Relaxed crystal structures

Ti2ZnN (P63/mmc), relaxed in LDA:
{"group": "P6_3/mmc", "cell": {"a": 2.963, "c": 13.044}, "sites": [["Ti", "4f", "1/3", "2/3", 0.0846], ["Zn", "2d", "1/3", "2/3", 0.75], ["N", "2a", 0, 0, 0]]}

Sc2ZnN (P4/nmm), relaxed in r2SCAN:
{"group": "P4/nmm", "origin": 2, "cell": {"a": 3.204, "c": 11.734}, "sites": [["Sc", "2c", 0.25, 0.25, 0.0895], ["Sc", "2c", 0.25, 0.25, 0.7157], ["Zn", "2c", 0.25, 0.25, 0.4407], ["N", "2c", 0.25, 0.25, 0.9018]]}

Zr8N (P-3m1), no spin, relaxed in r2SCAN:
{"group": "P-3m1", "cell": {"a": 6.535, "c": 5.197}, "sites": [["Zr", "6i", 0.1639, 0.8361, 0.246], ["Zr", "2d", "1/3", "2/3", 0.7376], ["N", "1a", 0, 0, 0]]}
